Relaxed surfaces of Ni3Pt7 (C2/m)

Miller indices refer to the conventional cell with roughly a = 14.0 Å, b = 3.8 Å, c = 5.5 Å, beta = 102.0°. A slab's termination, or an adsorbate's site, needn't be the most stable one. Unless it was free, the lattice is the bulk crystal's, which may come from another functional.

A (11-2) slab (12 Ni and 28 Pt atoms, net moment 17.1 μB), relaxed in RPBE:
40
Lattice="7.2767 0 0 3.1793 8.9852 0 0 0 21.0308" pbc="T T F"
Pt 6.252 1.236 7.126
Pt 7.801 5.746 7.143
Pt 9.892 7.497 7.143
Pt 1.606 0.294 7.181
Pt 3.659 2.072 7.194
Ni 8.335 3.007 7.216
Pt 5.716 3.926 7.166
Pt 3.092 4.821 7.157
Ni 5.214 6.613 7.248
Ni 7.307 8.427 7.228
Ni 3.099 0.632 9.393
Pt 7.766 1.54 9.419
Ni 5.169 2.443 9.402
Pt 2.644 3.3 9.422
Pt 7.299 4.243 9.388
Ni 9.376 6.03 9.392
Pt 6.763 6.956 9.376
Pt 4.15 7.821 9.428
Pt 8.82 8.755 9.382
Pt 4.689 5.098 9.469
Ni 7.221 0.056 11.639
Pt 4.631 0.988 11.562
Pt 2.022 1.843 11.643
Pt 6.676 2.786 11.608
Ni 4.151 3.643 11.629
Pt 8.831 4.546 11.611
Ni 6.221 5.454 11.638
Pt 3.68 6.316 11.648
Pt 8.35 7.25 11.603
Pt 5.737 8.115 11.655
Ni 8.262 3.079 13.815
Pt 5.662 4.014 13.837
Ni 5.193 6.644 13.803
Ni 7.286 8.458 13.783
Pt 1.52 0.34 13.887
Pt 6.228 1.265 13.874
Pt 3.604 2.16 13.865
Pt 3.068 4.85 13.905
Pt 7.714 5.792 13.85
Pt 9.885 7.574 13.888

A (11-2) slab with H added as an adsorbate (1 H, 12 Ni and 28 Pt atoms, net moment 16.2 μB), relaxed in RPBE with the first 20 atoms held:
41
Lattice="7.2767 0 0 3.1793 8.9852 0 0 0 21.0308" pbc="T T F"
Pt 1.606 0.294 5.931
Pt 6.252 1.236 5.876
Pt 3.659 2.072 5.944
Pt 5.716 3.926 5.916
Pt 3.092 4.821 5.907
Pt 7.801 5.746 5.893
Pt 9.892 7.497 5.893
Ni 8.335 3.007 5.966
Ni 5.214 6.613 5.998
Ni 7.307 8.427 5.978
Ni 3.099 0.632 8.143
Pt 7.299 4.243 8.138
Ni 9.376 6.03 8.142
Pt 6.763 6.956 8.126
Pt 8.82 8.755 8.132
Pt 7.766 1.54 8.169
Ni 5.169 2.443 8.152
Pt 2.644 3.3 8.172
Pt 4.689 5.098 8.219
Pt 4.15 7.821 8.178
Pt 4.631 0.98 10.315
Ni 7.221 0.058 10.385
Pt 2.023 1.854 10.388
Pt 6.674 2.788 10.356
Ni 4.152 3.645 10.377
Pt 8.823 4.557 10.37
Ni 6.22 5.456 10.393
Pt 3.687 6.319 10.399
Pt 8.349 7.249 10.36
Pt 5.735 8.123 10.4
Pt 1.507 0.373 12.632
Pt 6.218 1.264 12.622
Pt 3.598 2.162 12.614
Ni 8.26 3.085 12.568
Pt 5.658 3.996 12.587
Pt 3.077 4.85 12.648
Ni 5.178 6.66 12.578
Pt 9.911 7.584 12.631
Ni 7.272 8.477 12.555
Pt 7.737 5.775 12.651
H 6.719 6.974 13.416

A (11-2) slab with H added as an adsorbate (1 H, 12 Ni and 28 Pt atoms, net moment 16.2 μB), relaxed in RPBE with the first 20 atoms held:
41
Lattice="7.2767 0 0 3.1793 8.9852 0 0 0 21.0308" pbc="T T F"
Pt 1.606 0.294 5.931
Pt 6.252 1.236 5.876
Pt 3.659 2.072 5.944
Pt 5.716 3.926 5.916
Pt 3.092 4.821 5.907
Pt 7.801 5.746 5.893
Pt 9.892 7.497 5.893
Ni 8.335 3.007 5.966
Ni 5.214 6.613 5.998
Ni 7.307 8.427 5.978
Ni 3.099 0.632 8.143
Pt 7.299 4.243 8.138
Ni 9.376 6.03 8.142
Pt 6.763 6.956 8.126
Pt 8.82 8.755 8.132
Pt 7.766 1.54 8.169
Ni 5.169 2.443 8.152
Pt 2.644 3.3 8.172
Pt 4.689 5.098 8.219
Pt 4.15 7.821 8.178
Pt 4.635 0.979 10.317
Ni 7.228 0.051 10.392
Pt 2.02 1.831 10.402
Pt 6.68 2.782 10.354
Ni 4.157 3.635 10.375
Pt 8.841 4.538 10.359
Ni 6.225 5.453 10.39
Pt 3.691 6.315 10.403
Pt 8.351 7.244 10.351
Pt 5.736 8.118 10.393
Pt 6.245 1.254 12.614
Pt 3.62 2.169 12.606
Ni 8.276 3.057 12.568
Pt 5.677 4.003 12.586
Pt 7.742 5.748 12.598
Ni 5.22 6.63 12.584
Pt 9.864 7.558 12.633
Ni 7.29 8.423 12.56
Pt 1.527 0.322 12.702
Pt 3.091 4.846 12.655
H 5.772 8.142 13.458

A (11-2) slab with H added as an adsorbate (1 H, 12 Ni and 28 Pt atoms, net moment 16.5 μB), relaxed in RPBE with the first 20 atoms held:
41
Lattice="7.2767 0 0 3.1793 8.9852 0 0 0 21.0308" pbc="T T F"
Pt 1.606 0.294 5.931
Pt 6.252 1.236 5.876
Pt 3.659 2.072 5.944
Pt 5.716 3.926 5.916
Pt 3.092 4.821 5.907
Pt 7.801 5.746 5.893
Pt 9.892 7.497 5.893
Ni 8.335 3.007 5.966
Ni 5.214 6.613 5.998
Ni 7.307 8.427 5.978
Ni 3.099 0.632 8.143
Pt 7.299 4.243 8.138
Ni 9.376 6.03 8.142
Pt 6.763 6.956 8.126
Pt 8.82 8.755 8.132
Pt 7.766 1.54 8.169
Ni 5.169 2.443 8.152
Pt 2.644 3.3 8.172
Pt 4.689 5.098 8.219
Pt 4.15 7.821 8.178
Pt 4.641 0.989 10.32
Ni 7.223 0.059 10.399
Pt 2.023 1.84 10.396
Pt 6.678 2.785 10.364
Ni 4.153 3.644 10.373
Pt 8.829 4.54 10.364
Ni 6.221 5.46 10.383
Pt 3.679 6.319 10.397
Pt 8.349 7.25 10.351
Pt 5.737 8.123 10.405
Ni 7.28 8.457 12.535
Pt 3.613 2.181 12.607
Ni 8.266 3.099 12.581
Pt 5.65 4.044 12.579
Pt 7.711 5.794 12.601
Ni 5.188 6.656 12.554
Pt 9.871 7.563 12.638
Pt 1.55 0.32 12.675
Pt 6.187 1.275 12.673
Pt 3.06 4.854 12.656
H 7.73 1.53 13.532

A (11-2) slab with OH added as an adsorbate (1 H, 12 Ni, 1 O and 28 Pt atoms, net moment 16.7 μB), relaxed in RPBE with the first 20 atoms held:
42
Lattice="7.2767 0 0 3.1793 8.9852 0 0 0 21.0308" pbc="T T F"
Pt 1.606 0.294 5.931
Pt 6.252 1.236 5.876
Pt 3.659 2.072 5.944
Pt 5.716 3.926 5.916
Pt 3.092 4.821 5.907
Pt 7.801 5.746 5.893
Pt 9.892 7.497 5.893
Ni 8.335 3.007 5.966
Ni 5.214 6.613 5.998
Ni 7.307 8.427 5.978
Ni 3.099 0.632 8.143
Pt 7.299 4.243 8.138
Ni 9.376 6.03 8.142
Pt 6.763 6.956 8.126
Pt 8.82 8.755 8.132
Pt 7.766 1.54 8.169
Ni 5.169 2.443 8.152
Pt 2.644 3.3 8.172
Pt 4.689 5.098 8.219
Pt 4.15 7.821 8.178
Pt 4.628 0.953 10.344
Pt 8.862 4.547 10.336
Ni 7.213 0.052 10.374
Pt 2.035 1.848 10.364
Pt 6.677 2.774 10.354
Ni 4.166 3.634 10.367
Ni 6.224 5.451 10.388
Pt 3.719 6.326 10.435
Pt 8.352 7.241 10.356
Pt 5.743 8.115 10.425
Pt 1.432 0.45 12.581
Pt 6.168 1.267 12.636
Pt 3.581 2.18 12.61
Ni 8.26 3.077 12.56
Pt 5.66 3.992 12.581
Pt 7.779 5.677 12.55
Pt 9.875 7.583 12.632
Pt 3.102 4.855 12.659
Ni 5.194 6.67 12.687
Ni 7.248 8.461 12.67
O 6.245 7.542 14.115
H 6.783 6.937 14.662

A (11-2) slab with OH added as an adsorbate (1 H, 12 Ni, 1 O and 28 Pt atoms, net moment 16.8 μB), relaxed in RPBE with the first 20 atoms held:
42
Lattice="7.2767 0 0 3.1793 8.9852 0 0 0 21.0308" pbc="T T F"
Pt 1.606 0.294 5.931
Pt 6.252 1.236 5.876
Pt 3.659 2.072 5.944
Pt 5.716 3.926 5.916
Pt 3.092 4.821 5.907
Pt 7.801 5.746 5.893
Pt 9.892 7.497 5.893
Ni 8.335 3.007 5.966
Ni 5.214 6.613 5.998
Ni 7.307 8.427 5.978
Ni 3.099 0.632 8.143
Pt 7.299 4.243 8.138
Ni 9.376 6.03 8.142
Pt 6.763 6.956 8.126
Pt 8.82 8.755 8.132
Pt 7.766 1.54 8.169
Ni 5.169 2.443 8.152
Pt 2.644 3.3 8.172
Pt 4.689 5.098 8.219
Pt 4.15 7.821 8.178
Pt 4.639 0.954 10.339
Pt 6.682 2.771 10.349
Ni 7.225 0.05 10.375
Pt 2.042 1.846 10.368
Ni 4.163 3.632 10.363
Pt 8.828 4.551 10.38
Ni 6.225 5.45 10.387
Pt 3.704 6.316 10.416
Pt 8.349 7.237 10.362
Pt 5.747 8.106 10.428
Pt 1.481 0.418 12.603
Pt 6.218 1.266 12.639
Pt 3.604 2.168 12.62
Ni 8.285 3.046 12.563
Pt 5.667 3.964 12.573
Pt 7.806 5.649 12.607
Ni 5.115 6.622 12.615
Pt 9.91 7.582 12.622
Ni 7.319 8.556 12.61
Pt 3.117 4.828 12.655
O 6.627 7.099 13.837
H 6.654 7.044 14.806
